Relaxed structures from a DFT study of an O vacancy near the interface of SiO2 on 4H-SiC(1-100)

They can include metastable forms and reference structures, such as a clean host or a free molecule. Learned potentials proposed many of the starting structures, and made any amorphous part.

A periodic cell (C80H4O68Si112, charge -2), relaxed in r2SCAN:
264
Lattice="12.3112 0 0 0 10.0772 0 -0.1149 0.7693 25.09" pbc="T T T"
C 4.622 7.197 0.147
Si 7.635 5.157 0.199
Si 4.543 5.264 0.157
C 7.767 7.056 0.209
C 1.502 7.174 0.237
H 3.043 10.023 0.192
Si 10.752 5.125 0.348
Si 1.484 5.282 0.325
C 10.754 7.021 0.367
C 6.08 4.52 1.002
Si 6.104 2.578 1.05
Si 3.037 2.768 1.12
C 9.162 4.532 1.129
Si 3.067 7.747 1.14
Si 6.179 7.761 1.066
Si 12.292 2.64 1.164
Si 9.198 2.695 1.247
C 12.304 4.522 1.169
C 3.048 4.662 1.166
Si 9.222 7.742 1.2
Si 12.289 7.747 1.19
C 3.041 9.611 1.21
C 6.166 9.636 1.216
C 9.191 9.638 1.183
C 12.229 9.625 1.194
Si 1.498 0.182 2.05
C 1.53 2.076 2.026
C 4.549 2.068 1.99
Si 4.583 0.175 2.06
Si 7.674 0.165 2.121
Si 10.722 0.174 2.108
C 7.647 2.058 2.068
C 10.749 2.067 2.082
Si 6.134 5.183 2.842
C 6.159 7.089 2.847
Si 3.054 5.235 2.939
Si 9.179 5.202 2.91
Si 12.296 5.19 2.947
C -0.013 7.088 2.94
C 3.068 7.12 2.916
C 9.224 7.095 2.946
Si 1.516 2.699 3.828
Si 4.578 2.692 3.787
Si 7.649 2.694 3.836
Si 10.742 2.693 3.844
C 1.522 4.584 3.831
C 4.599 4.58 3.789
C 7.65 4.575 3.791
C 10.735 4.58 3.816
Si 1.524 7.732 3.825
Si 4.617 7.73 3.788
Si 7.673 7.712 3.811
Si 10.762 7.719 3.839
C 1.502 9.62 3.822
C 4.593 9.616 3.825
C 7.677 9.6 3.862
C 10.741 9.606 3.858
Si 3.049 0.171 4.705
Si 6.127 0.167 4.716
Si 9.209 0.169 4.742
Si 12.284 0.171 4.726
C 3.048 2.064 4.693
C 6.107 2.058 4.685
C 9.2 2.061 4.717
C 12.28 2.068 4.711
Si 1.516 5.196 5.612
Si 4.598 5.209 5.581
Si 7.665 5.192 5.58
Si 10.748 5.214 5.604
C 1.525 7.099 5.604
C 4.611 7.101 5.569
C 7.682 7.092 5.587
C 10.76 7.101 5.606
Si -0.028 2.699 6.482
Si 3.035 2.697 6.464
Si 6.128 2.692 6.454
Si 9.2 2.696 6.487
C 3.065 4.581 6.491
C 6.127 4.574 6.463
C 9.214 4.58 6.481
C 12.277 4.583 6.499
Si -0.019 7.729 6.497
Si 3.072 7.726 6.479
Si 6.146 7.728 6.468
Si 9.22 7.728 6.488
C -0.024 9.617 6.499
C 3.051 9.616 6.484
C 6.138 9.615 6.484
C 9.219 9.616 6.51
C 4.585 2.066 7.329
C 1.495 2.065 7.364
C 7.66 2.063 7.358
C 10.747 2.077 7.397
Si 1.511 10.25 7.376
Si 4.594 10.246 7.355
Si 7.676 10.249 7.373
Si 10.757 10.254 7.396
Si 6.125 5.213 8.226
C 6.16 7.102 8.243
Si 3.075 5.213 8.268
Si 9.229 5.218 8.252
Si 12.266 5.217 8.274
C -0.022 7.106 8.286
C 3.075 7.106 8.266
C 9.226 7.108 8.266
Si 1.491 2.688 9.126
Si 4.594 2.696 9.084
Si 7.664 2.696 9.119
C 1.502 4.579 9.149
C 7.666 4.585 9.095
Si 1.528 7.733 9.146
Si 4.634 7.722 9.132
Si 7.69 7.737 9.145
C 4.608 9.604 9.125
Si 10.753 2.705 9.187
C 4.617 4.58 9.169
C 10.738 4.592 9.215
Si 10.745 7.74 9.174
C 1.512 9.617 9.161
C 7.692 9.619 9.151
C 10.768 9.628 9.179
C 3.05 2.034 9.915
C 6.111 2.058 9.962
C 9.195 2.069 10.023
Si 3.071 10.216 10.008
Si 6.141 10.254 9.993
Si 9.225 10.263 10.044
C -0.013 2.089 10.111
Si -0.011 10.264 10.08
Si 7.659 5.226 10.837
Si 1.496 5.226 10.91
C 1.533 7.116 10.931
C 4.677 7.099 10.929
C 7.695 7.123 10.938
Si 4.658 5.2 10.974
Si 10.73 5.242 11.013
C 10.728 7.138 10.993
Si 3.047 2.694 11.602
Si 6.065 2.672 11.703
Si 9.213 2.678 11.787
C 3.042 4.58 11.751
C 9.132 4.555 11.779
Si 3.124 7.687 11.77
Si -0.015 7.755 11.803
Si 6.186 7.79 11.824
C 3.089 9.557 11.8
C 6.151 9.663 11.768
C 9.235 9.683 11.841
Si -0.011 2.746 11.918
C 6.221 4.545 11.862
C -0.031 4.641 11.93
Si 9.192 7.806 11.869
C -0.006 9.617 11.886
C 1.617 2.04 12.645
C 4.52 2.079 12.596
C 7.606 2.108 12.628
C 10.739 2.079 12.716
Si 1.579 10.216 12.677
Si 4.605 10.266 12.651
Si 7.659 10.322 12.664
Si 10.773 10.284 12.78
O 8.713 4.932 13.159
O 3.288 6.919 13.238
O -0.053 7.101 13.316
Si 2.995 5.327 13.447
Si 7.165 4.439 13.511
O 6.399 7.486 13.465
O 8.995 7.554 13.514
Si 0.099 5.501 13.601
H 10.668 2.468 13.741
O 7.313 2.828 13.889
O 2.124 2.512 13.955
Si 3.767 2.767 14.114
H 4.649 9.817 14.063
O 1.572 5.24 14.211
O 1.732 9.722 14.222
O 7.631 9.718 14.192
O 4.007 4.396 14.336
Si 7.673 8.088 14.324
O 10.837 9.833 14.369
O 11.392 5.091 14.795
O 6.664 5.115 14.865
O 4.2 2.079 15.493
Si 1.77 9.01 15.659
O 2.801 7.751 15.757
O 7.664 7.814 15.928
Si 11.199 9.419 15.889
O 0.248 8.53 15.979
Si 11.333 4.697 16.354
Si 6.116 5.17 16.372
O 11.011 3.111 16.463
O 5.091 6.429 16.45
O 9.972 8.68 16.61
O 2.288 10.114 16.748
O 11.517 0.626 16.807
Si 4.006 7.545 16.832
Si 4.195 2.855 16.909
O 5.483 3.802 16.964
O 2.951 3.875 17.088
O 0.442 4.944 17.138
O 10.122 5.479 17.068
O 4.637 9.048 17.096
Si 8.515 8.364 17.229
O 7.416 5.281 17.284
Si 11.694 2.047 17.473
O 0.933 2.438 17.717
Si 3.593 10.17 17.716
Si 1.53 3.943 17.832
O 4.173 1.595 17.939
O 7.793 9.66 17.947
Si 8.805 5.554 18.005
O 3.292 7.118 18.229
O 8.68 7.162 18.345
O 11.028 2.16 18.934
O 8.923 4.384 19.14
O 3.187 9.616 19.187
O 1.811 4.353 19.368
Si 8.033 10.23 19.483
Si 3.345 8.04 19.565
O 9.605 9.816 19.614
O 7.902 1.816 19.758
O 4.816 7.82 20.181
Si 8.564 3.279 20.307
O 11.703 8.184 20.353
Si 11.277 2.183 20.537
O 2.085 7.621 20.454
O 7.024 9.353 20.451
Si 10.677 9.397 20.751
Si 1.208 4.361 20.87
O 11.539 0.667 21.048
O 0.197 3.107 21.005
O 0.389 5.757 21.048
O 9.9 2.816 21.104
Si 0.619 7.364 21.076
Si 6.109 8.137 21.099
O 6.902 6.729 21.281
O 7.768 4.223 21.396
O 2.438 4.156 21.931
O 9.676 8.999 21.941
Si 7.795 5.68 22.163
O 9.237 6.457 22.315
O 5.505 8.519 22.536
O 0.654 7.908 22.576
Si 9.378 7.91 23.073
O 2.947 9.03 23.135
Si 2.74 4.513 23.49
O 4.092 5.427 23.717
O 7.326 5.455 23.7
Si 1.419 8.807 23.667
Si 4.483 9.033 23.665
O 0.737 10.301 23.679
O 4.921 10.62 23.845
O 10.46 0.869 23.893
O 7.575 1.019 23.922
O 1.449 5.414 23.901
O 8.005 8.274 23.895
H 10.684 5.498 24.019
O 10.667 8.117 24.035
O 2.88 3.254 24.546
Si 11.955 1.027 24.576
Si 9.044 1.222 24.628
Si 6.123 1.276 24.7
O -0.104 2.644 24.765
O 9.098 2.845 24.823

A periodic cell (C80H4O68Si112), relaxed in r2SCAN:
264
Lattice="12.3112 0 0 0 10.0772 0 -0.1149 0.7693 25.09" pbc="T T T"
C 4.612 7.214 0.147
Si 7.627 5.163 0.181
Si 4.538 5.286 0.153
C 7.761 7.075 0.205
C 1.494 7.185 0.236
H 3.039 10.032 0.194
Si 10.75 5.146 0.346
Si 1.481 5.294 0.308
C 10.745 7.037 0.367
Si 6.109 2.585 1.046
C 6.077 4.537 1.012
Si 3.034 2.78 1.114
C 9.156 4.547 1.132
Si 3.058 7.759 1.133
Si 6.166 7.779 1.057
Si 9.194 2.705 1.239
Si 12.296 2.652 1.157
C 12.302 4.538 1.17
C 3.042 4.678 1.171
Si 9.216 7.758 1.197
Si 12.283 7.761 1.182
C 3.037 9.623 1.213
C 12.228 9.639 1.193
C 6.163 9.652 1.214
C 9.187 9.652 1.183
Si 1.494 0.193 2.043
C 1.531 2.087 2.023
C 4.55 2.081 1.989
Si 4.581 0.186 2.052
Si 7.672 0.176 2.116
Si 10.72 0.185 2.099
C 7.649 2.068 2.066
C 10.749 2.081 2.078
C 6.151 7.097 2.848
Si 3.049 5.244 2.94
Si 6.112 5.188 2.853
Si 9.183 5.211 2.916
Si 12.284 5.199 2.946
C 3.055 7.131 2.919
C 9.211 7.106 2.949
C 12.287 7.1 2.941
Si 1.516 2.702 3.812
Si 4.577 2.7 3.783
Si 7.65 2.697 3.822
Si 10.744 2.7 3.839
C 1.514 4.592 3.837
C 4.587 4.588 3.795
C 7.645 4.584 3.795
C 10.73 4.588 3.817
Si 1.514 7.743 3.824
Si 4.606 7.738 3.784
Si 7.664 7.723 3.813
Si 10.749 7.729 3.837
C 1.497 9.631 3.824
C 4.59 9.627 3.823
C 7.671 9.611 3.864
C 10.735 9.618 3.856
Si 3.044 0.177 4.705
Si 6.124 0.177 4.715
Si 9.205 0.175 4.742
Si 12.279 0.181 4.725
C 3.048 2.074 4.694
C 6.112 2.071 4.687
C 9.2 2.073 4.717
C 12.285 2.078 4.711
Si 1.506 5.221 5.613
Si 4.59 5.217 5.577
Si 7.657 5.217 5.582
Si 10.737 5.221 5.596
C 1.511 7.116 5.607
C 4.598 7.113 5.573
C 7.667 7.108 5.591
C 10.746 7.111 5.61
Si 3.043 2.699 6.468
Si 6.122 2.696 6.457
Si 9.207 2.7 6.492
Si 12.276 2.702 6.485
C 3.053 4.589 6.491
C 6.119 4.583 6.463
C 9.203 4.589 6.481
C 12.269 4.592 6.497
Si 3.058 7.735 6.482
Si 6.133 7.737 6.474
Si 9.206 7.737 6.492
Si 12.28 7.738 6.504
C 3.043 9.624 6.484
C 6.13 9.625 6.487
C 9.213 9.625 6.511
C 12.279 9.626 6.5
C 4.587 2.072 7.328
C 1.497 2.075 7.359
C 7.662 2.074 7.355
C 10.749 2.084 7.398
Si 1.504 10.257 7.379
Si 4.587 10.253 7.358
Si 7.67 10.257 7.376
Si 10.75 10.261 7.401
Si 6.12 5.218 8.233
C 6.142 7.111 8.246
Si 3.053 5.218 8.28
Si 9.206 5.223 8.263
Si 12.261 5.222 8.282
C -0.039 7.115 8.29
C 3.06 7.112 8.271
C 9.209 7.116 8.27
Si 1.486 2.694 9.13
Si 4.591 2.7 9.082
Si 7.661 2.703 9.124
C 7.654 4.59 9.099
Si 4.62 7.727 9.145
C 4.594 9.611 9.126
C 7.678 9.629 9.15
Si 10.75 2.71 9.188
C 1.489 4.584 9.151
C 4.606 4.589 9.168
C 10.726 4.601 9.212
Si 1.512 7.739 9.156
Si 7.673 7.743 9.155
Si 10.729 7.745 9.187
C 1.499 9.626 9.16
C 10.755 9.634 9.18
C 3.051 2.044 9.918
C 6.107 2.066 9.963
C 9.194 2.076 10.025
Si 3.058 10.223 10.013
Si 6.126 10.259 9.999
C -0.016 2.095 10.112
Si -0.025 10.268 10.089
Si 9.215 10.27 10.051
Si 7.645 5.232 10.847
Si 1.483 5.232 10.919
C 1.517 7.124 10.935
C 4.662 7.11 10.933
C 7.679 7.13 10.941
Si 4.646 5.216 10.983
Si 10.717 5.255 11.02
C 10.71 7.148 10.998
Si 3.035 2.697 11.616
Si 6.066 2.674 11.716
C 3.032 4.585 11.749
Si 9.208 2.684 11.797
C 9.12 4.56 11.776
Si 3.108 7.695 11.78
Si -0.031 7.762 11.814
Si 6.172 7.798 11.836
C 3.072 9.566 11.799
C 6.136 9.672 11.768
C 9.219 9.691 11.843
Si -0.016 2.752 11.931
C 6.205 4.547 11.86
C -0.046 4.648 11.93
Si 9.174 7.814 11.881
C -0.021 9.624 11.887
C 4.514 2.087 12.595
C 7.602 2.115 12.635
C 1.611 2.047 12.654
C 10.732 2.086 12.719
Si 1.566 10.219 12.693
Si 4.59 10.273 12.658
Si 7.647 10.327 12.677
Si 10.76 10.29 12.795
O 8.696 4.944 13.148
O 3.278 6.926 13.238
O 12.241 7.105 13.318
Si 7.153 4.448 13.524
Si 2.988 5.333 13.456
O 6.38 7.494 13.466
O 8.971 7.561 13.515
Si 0.079 5.505 13.616
H 10.661 2.477 13.745
O 7.306 2.835 13.889
O 2.123 2.518 13.956
Si 3.767 2.773 14.129
H 4.623 9.817 14.064
O 1.56 5.243 14.199
O 1.721 9.713 14.224
O 7.607 9.721 14.194
O 4.005 4.402 14.328
Si 7.652 8.091 14.341
O 10.821 9.828 14.368
O 11.373 5.089 14.796
O 6.65 5.127 14.866
O 4.206 2.082 15.497
Si 1.758 9.008 15.674
O 2.79 7.748 15.762
O 7.645 7.82 15.937
Si 11.184 9.422 15.899
O 0.233 8.532 15.976
Si 11.325 4.702 16.366
Si 6.11 5.177 16.385
O 10.998 3.119 16.47
O 5.081 6.43 16.451
O 9.952 8.684 16.606
O 2.28 10.118 16.748
O 11.505 0.635 16.8
Si 3.996 7.545 16.842
Si 4.195 2.855 16.921
O 5.483 3.803 16.965
O 2.948 3.875 17.081
O 0.444 4.95 17.126
O 10.121 5.496 17.077
O 4.626 9.049 17.098
Si 8.499 8.372 17.241
O 7.421 5.285 17.276
Si 11.685 2.053 17.475
O 0.926 2.443 17.709
Si 3.585 10.171 17.722
Si 1.526 3.946 17.826
O 4.168 1.594 17.944
O 7.777 9.67 17.949
Si 8.802 5.564 18.012
O 3.286 7.117 18.24
O 8.666 7.17 18.353
O 11.025 2.16 18.939
O 8.917 4.396 19.148
O 3.177 9.617 19.191
O 1.803 4.357 19.362
Si 8.022 10.243 19.483
Si 3.333 8.043 19.572
O 9.593 9.821 19.613
O 7.895 1.827 19.763
O 4.8 7.825 20.204
Si 8.563 3.285 20.308
O 11.683 8.183 20.366
Si 11.273 2.187 20.54
O 2.072 7.629 20.464
O 7.014 9.365 20.456
Si 10.663 9.405 20.749
Si 1.202 4.361 20.862
O 0.197 3.104 21.014
O 11.528 0.669 21.058
O 9.898 2.823 21.109
O 0.383 5.756 21.057
Si 0.605 7.363 21.074
Si 6.103 8.15 21.098
O 6.904 6.745 21.292
O 7.768 4.229 21.407
O 2.439 4.16 21.927
O 9.657 9.017 21.946
Si 7.795 5.687 22.154
O 9.236 6.462 22.34
O 5.516 8.531 22.549
O 0.64 7.905 22.583
Si 9.371 7.923 23.068
O 2.941 9.038 23.135
Si 2.743 4.516 23.476
O 4.094 5.429 23.73
O 7.325 5.463 23.704
Si 1.41 8.814 23.652
Si 4.477 9.049 23.652
O 0.74 10.313 23.682
O 10.46 0.881 23.897
O 7.571 1.03 23.924
O 1.453 5.415 23.901
O 8 8.28 23.912
O 4.909 10.637 23.853
H 10.686 5.497 24.025
O 10.656 8.137 24.04
O 2.887 3.265 24.549
Si 11.957 1.042 24.565
Si 9.042 1.236 24.618
Si 6.119 1.287 24.689
O -0.104 2.659 24.765
O 9.098 2.861 24.82

A periodic cell (C80H4O68Si112, charge +1, net moment 1 μB), relaxed in r2SCAN:
264
Lattice="12.3112 0 0 0 10.0772 0 -0.1149 0.7693 25.09" pbc="T T T"
C 4.615 7.188 0.146
Si 7.649 5.165 0.171
Si 4.53 5.272 0.157
C 7.772 7.073 0.199
C 1.5 7.178 0.231
H 3.041 10.026 0.174
Si 10.767 5.147 0.338
Si 1.488 5.289 0.305
C 10.753 7.038 0.364
C 6.091 4.568 1.033
Si 3.029 2.783 1.103
C 9.168 4.548 1.125
Si 6.171 7.742 1.053
Si 3.059 7.755 1.128
Si 0 2.651 1.15
Si 6.125 2.71 1.238
Si 9.22 2.712 1.226
C 0.002 4.536 1.169
C 3.048 4.671 1.175
Si 9.228 7.754 1.198
Si 12.292 7.758 1.18
C 3.05 9.623 1.195
C 6.176 9.644 1.2
C 12.244 9.637 1.184
C 9.199 9.655 1.17
Si 1.505 0.19 2.04
Si 4.584 0.184 2.039
C 1.544 2.084 2.021
C 4.561 2.081 1.976
Si 7.693 0.176 2.108
Si 10.74 0.184 2.095
C 7.663 2.072 2.062
C 10.76 2.08 2.068
Si 3.053 5.246 2.943
Si 6.123 5.213 2.89
Si 9.198 5.215 2.916
Si 12.295 5.2 2.946
C 3.064 7.133 2.913
C 6.159 7.111 2.851
C 9.219 7.109 2.946
C 12.296 7.1 2.938
Si 1.523 2.705 3.812
Si 4.584 2.71 3.81
Si 7.667 2.709 3.849
Si 10.758 2.703 3.835
C 1.523 4.593 3.835
C 4.596 4.594 3.798
C 7.658 4.59 3.797
C 10.739 4.589 3.813
Si 1.521 7.743 3.825
Si 4.607 7.744 3.788
Si 7.679 7.729 3.817
Si 10.761 7.73 3.839
C 1.509 9.632 3.817
C 4.603 9.634 3.808
C 10.746 9.619 3.848
C 7.68 9.617 3.851
Si -0.021 0.181 4.724
Si 3.052 0.177 4.704
Si 6.133 0.179 4.715
Si 9.219 0.176 4.741
C -0.016 2.079 4.705
C 3.056 2.074 4.689
C 6.124 2.075 4.685
C 9.213 2.075 4.712
Si 1.514 5.223 5.617
Si 4.596 5.223 5.589
Si 7.67 5.223 5.594
Si 10.747 5.223 5.599
C 1.52 7.117 5.604
C 4.606 7.118 5.569
C 7.676 7.113 5.587
C 10.755 7.113 5.606
Si -0.026 2.704 6.486
Si 3.052 2.702 6.475
Si 6.133 2.701 6.468
Si 9.218 2.703 6.498
C 3.061 4.591 6.49
C 6.129 4.587 6.462
C 9.213 4.591 6.48
C 12.277 4.593 6.494
Si -0.023 7.739 6.506
Si 3.064 7.737 6.486
Si 6.141 7.74 6.477
Si 9.218 7.739 6.495
C -0.023 9.627 6.495
C 3.054 9.627 6.477
C 6.139 9.628 6.479
C 9.221 9.628 6.503
C 4.596 2.073 7.325
C 1.506 2.076 7.354
C 7.672 2.076 7.352
C 10.759 2.084 7.393
Si 1.513 10.258 7.379
Si 4.596 10.255 7.36
Si 7.68 10.259 7.377
Si 10.76 10.262 7.401
Si 6.129 5.221 8.239
C 6.151 7.113 8.242
Si 3.061 5.219 8.286
Si 9.216 5.225 8.268
Si 12.269 5.223 8.286
C -0.031 7.116 8.286
C 3.068 7.113 8.267
C 9.218 7.118 8.267
Si 1.495 2.695 9.132
Si 4.6 2.701 9.086
Si 7.67 2.704 9.129
C 1.497 4.585 9.149
C 7.662 4.591 9.097
Si 4.628 7.728 9.146
C 4.603 9.612 9.122
C 7.687 9.63 9.145
Si 10.759 2.711 9.191
C 4.614 4.59 9.166
C 10.735 4.602 9.21
Si 1.52 7.74 9.158
Si 7.682 7.744 9.156
Si 10.738 7.745 9.189
C 1.508 9.626 9.155
C 10.763 9.634 9.176
C 3.059 2.044 9.915
C 6.116 2.066 9.96
C 9.203 2.076 10.023
Si 3.067 10.223 10.014
Si 6.135 10.26 10
C -0.008 2.095 10.108
Si -0.017 10.268 10.089
Si 9.223 10.27 10.052
Si 7.653 5.231 10.85
Si 1.49 5.232 10.923
C 1.525 7.123 10.933
C 4.67 7.109 10.929
C 7.687 7.13 10.937
Si 4.654 5.216 10.987
Si 10.726 5.255 11.024
C 10.718 7.147 10.994
Si 3.042 2.695 11.617
Si 6.073 2.672 11.719
C 3.04 4.584 11.747
Si 9.216 2.682 11.8
C 9.128 4.558 11.777
Si 3.116 7.694 11.78
Si -0.023 7.761 11.814
Si 6.179 7.797 11.834
C 3.08 9.564 11.796
C 6.144 9.671 11.764
C 9.227 9.69 11.84
Si -0.008 2.751 11.933
C 6.213 4.546 11.859
C -0.038 4.646 11.929
Si 9.181 7.813 11.88
C -0.014 9.623 11.883
C 4.522 2.085 12.593
C 7.61 2.112 12.634
C 1.618 2.044 12.652
C 10.741 2.084 12.719
Si 1.574 10.217 12.693
Si 4.598 10.271 12.658
Si 7.654 10.324 12.679
Si 10.767 10.288 12.796
O 8.703 4.941 13.148
O 3.288 6.922 13.233
O 12.247 7.103 13.315
Si 7.16 4.445 13.528
Si 2.995 5.33 13.458
O 6.386 7.487 13.46
O 8.977 7.556 13.511
Si 0.086 5.504 13.619
H 10.671 2.475 13.744
O 7.313 2.831 13.887
O 2.129 2.517 13.952
Si 3.773 2.768 14.131
H 4.632 9.812 14.061
O 1.567 5.241 14.198
O 1.727 9.706 14.221
O 7.613 9.712 14.192
O 4.013 4.396 14.327
Si 7.657 8.082 14.339
O 10.825 9.82 14.365
O 11.378 5.086 14.796
O 6.654 5.121 14.868
O 4.21 2.067 15.493
O 2.793 7.734 15.748
Si 1.76 8.992 15.669
O 7.647 7.803 15.932
Si 11.187 9.405 15.895
O 0.235 8.514 15.966
Si 11.331 4.686 16.363
Si 6.112 5.159 16.388
O 11.01 3.099 16.455
O 5.079 6.408 16.459
O 9.952 8.668 16.602
O 11.51 0.614 16.802
Si 3.991 7.524 16.835
O 2.28 10.097 16.75
Si 4.201 2.835 16.92
O 5.49 3.781 16.964
O 2.956 3.857 17.079
O 0.45 4.933 17.123
O 10.126 5.466 17.087
O 4.625 9.024 17.103
Si 8.502 8.35 17.236
O 7.422 5.266 17.28
Si 11.693 2.036 17.465
O 0.933 2.425 17.708
Si 3.586 10.15 17.722
Si 1.533 3.928 17.818
O 4.171 1.573 17.942
O 7.771 9.644 17.949
Si 8.803 5.542 18.015
O 3.261 7.097 18.227
O 8.671 7.15 18.353
O 11.029 2.148 18.93
O 8.908 4.379 19.163
O 3.18 9.595 19.195
O 1.808 4.339 19.358
Si 8.019 10.216 19.478
Si 3.326 8.018 19.559
O 9.591 9.799 19.608
O 7.893 1.796 19.774
O 4.799 7.782 20.179
Si 8.57 3.254 20.309
O 11.68 8.154 20.354
Si 11.283 2.163 20.528
O 2.076 7.608 20.475
O 7.015 9.329 20.46
Si 10.668 9.383 20.731
Si 1.205 4.337 20.852
O 0.207 3.077 21.016
O 11.538 10.72 21.045
O 9.906 2.789 21.108
O 0.385 5.73 21.06
Si 0.601 7.337 21.063
Si 6.111 8.09 21.058
O 6.926 6.693 21.254
O 7.785 4.184 21.436
O 2.445 4.144 21.923
O 9.664 9.002 21.94
Si 7.801 5.653 22.149
O 9.232 6.442 22.368
O 5.522 8.408 22.536
O 0.612 7.882 22.578
Si 9.374 7.916 23.062
O 2.934 8.964 23.107
Si 2.75 4.505 23.464
Si 1.399 8.784 23.634
Si 4.463 8.926 23.607
O 4.108 5.412 23.738
O 7.309 5.453 23.707
O 0.771 10.301 23.677
O 4.934 10.523 23.781
O 10.494 0.886 23.885
O 7.616 0.999 23.875
O 1.468 5.409 23.901
O 8 8.289 23.91
H 10.705 5.495 24.02
O 10.651 8.144 24.042
O 2.9 3.255 24.546
Si 6.169 1.046 24.604
Si 11.992 1.039 24.555
Si 9.087 1.232 24.608
O -0.08 2.658 24.759
O 9.084 2.852 24.811
